Relaxed point defects in Ti6N (P-31m)

Each is one defect in a periodic cell, named by the atoms that it adds and removes. Nearby atoms may have rearranged, and its site needn't be the most stable one. Unless it was free, the lattice is the bulk crystal's, which may come from another functional.

One interstitial He atom (HeN8Ti48), relaxed in r2SCAN with the lattice free:
57
Lattice="-0.0117 -0.0206 9.5173 -5.1073 8.8782 -0.0129 -10.2424 -0.016 0.0129" pbc="T T T"
N -10.24 -0.013 0.012
N -5.113 -0.007 0.012
N -12.799 4.431 0.012
N -7.693 4.4 0.036
Ti -8.567 -0.011 1.234
Ti -3.444 -0.008 1.242
Ti -11.075 1.438 1.234
Ti -5.948 1.44 1.246
Ti -8.52 2.967 1.244
Ti -3.394 2.983 1.225
Ti -11.128 4.431 1.246
Ti -6 4.433 1.248
Ti -8.511 5.882 1.248
Ti -3.392 5.892 1.23
Ti -11.069 7.414 1.225
Ti -5.946 7.424 1.207
Ti -6.791 0.008 3.532
Ti -1.663 0.031 3.526
Ti -9.387 1.465 3.535
Ti -4.28 1.471 3.549
Ti -11.947 2.985 3.532
Ti -6.835 2.993 3.546
Ti -9.341 4.439 3.546
Ti -4.203 4.452 3.525
Ti -11.936 5.89 3.549
Ti -6.818 5.915 3.543
Ti -14.491 7.437 3.526
Ti -9.392 7.448 3.525
N -10.208 0.043 4.753
N -5.125 0.012 4.765
N -12.777 4.43 4.765
N -7.647 4.479 4.777
Ti -5.92 4.259 5.921
Ti -8.701 5.865 5.921
Ti -5.879 7.542 5.928
Ti -8.546 0.007 5.999
Ti -5.976 1.426 6.008
Ti -11.071 1.464 5.999
Ti -8.498 3.004 6.016
Ti -3.371 2.982 5.983
Ti -11.126 4.399 6.008
Ti -3.423 5.875 5.968
Ti -11.082 7.434 5.983
Ti -8.55 8.835 5.968
He -6.808 5.931 6.514
Ti -6.803 -0.016 8.314
Ti -1.683 -0.002 8.294
Ti -9.414 1.419 8.287
Ti -4.29 1.421 8.283
Ti -11.962 2.962 8.314
Ti -6.838 2.956 8.319
Ti -9.37 4.418 8.319
Ti -4.241 4.423 8.3
Ti -11.974 5.857 8.283
Ti -14.51 7.404 8.294
Ti -9.398 7.4 8.3
Ti -6.865 5.834 8.426

One interstitial Ni atom (N12NiTi72), relaxed in r2SCAN with the lattice free:
85
Lattice="5.1485 -8.9174 -4.7386 -10.297 0 -4.7387 5.1485 8.9174 -4.7387" pbc="T T T"
Ti -0.876 -1.424 -13.103
Ti 1.677 0.023 -12.995
Ti -0.803 1.5 -12.975
Ti -1.731 -2.991 -10.739
Ti 0.786 -1.458 -10.729
Ti -1.695 -0.009 -10.739
Ti 3.363 0.044 -10.712
Ti 0.823 1.459 -10.688
Ti -1.706 2.994 -10.7
N -5.089 -8.852 -9.495
N 2.554 -4.462 -9.481
N -2.559 -4.442 -9.488
N -0.025 -0.001 -9.488
N 5.06 0.014 -9.495
N -2.564 4.438 -9.481
N 2.566 4.458 -9.474
Ti 6.93 -2.993 -8.364
Ti 6.817 -0.052 -8.364
Ti -0.84 -7.456 -8.263
Ti -6.033 -4.44 -8.257
Ti -0.887 -4.449 -8.259
Ti 4.264 -4.389 -8.317
Ti -3.404 -2.999 -8.26
Ti 1.71 -3.011 -8.257
Ti -5.98 -1.471 -8.259
Ti -0.852 -1.453 -8.26
Ti -3.467 -0.016 -8.26
Ti 4.287 1.436 -8.256
Ti -0.855 1.451 -8.259
Ti -3.399 2.981 -8.257
Ti 1.726 2.995 -8.263
Ti 6.941 2.955 -8.317
Ti 4.291 4.377 -8.326
Ti -3.482 5.882 -8.317
Ti -0.926 7.467 -8.326
Ti -3.405 -5.89 -8.246
Ti 1.757 -5.928 -8.245
Ti 4.249 -1.451 -8.237
Ti 1.653 -0.009 -8.246
Ti -5.969 1.43 -8.246
Ti -6.019 4.399 -8.237
Ti -0.896 4.481 -8.245
Ti 1.758 5.899 -8.233
Ti 0.777 -7.456 -5.964
Ti -1.744 -5.902 -5.98
Ti 3.493 -5.81 -6.007
Ti 0.902 -4.457 -5.965
Ti -4.259 -4.441 -5.957
Ti 6.07 -4.416 -5.991
Ti -6.881 -3.017 -5.965
Ti -1.732 -2.999 -5.951
Ti 3.406 -2.98 -5.961
Ti -4.303 -1.465 -5.951
Ti 0.824 -1.473 -5.957
Ti 6.001 -1.469 -6
Ti -6.81 -0.002 -5.98
Ti -1.688 -0.005 -5.951
Ti -4.288 1.445 -5.957
Ti 0.833 1.435 -5.98
Ti 6.015 1.404 -5.991
Ti 3.426 2.885 -5.973
Ti -1.743 3.004 -5.965
Ti 6.096 4.333 -6.007
Ti -4.274 4.434 -5.961
Ti 0.917 4.395 -5.964
Ti -1.866 5.925 -6.007
Ni 2.574 7.428 -5.996
Ti 3.47 -0.022 -5.949
Ti -6.867 3.011 -5.949
Ti 3.706 5.597 -5.949
Ti 0.424 7.363 -5.949
N 2.604 4.369 -4.757
N 2.584 -4.445 -4.743
N -5.142 0.002 -4.735
N 0.002 -0.012 -4.735
N 5.159 -0.026 -4.749
Ti -0.79 1.522 -3.587
Ti 1.713 -3.021 -3.506
Ti -0.842 -1.432 -3.494
Ti -3.49 -0.018 -3.494
Ti 1.689 -0.008 -3.524
Ti 1.759 2.99 -3.518
Ti 0.881 -1.409 -1.226
Ti -1.555 0.405 -1.21
Ti 0.934 1.519 -1.234
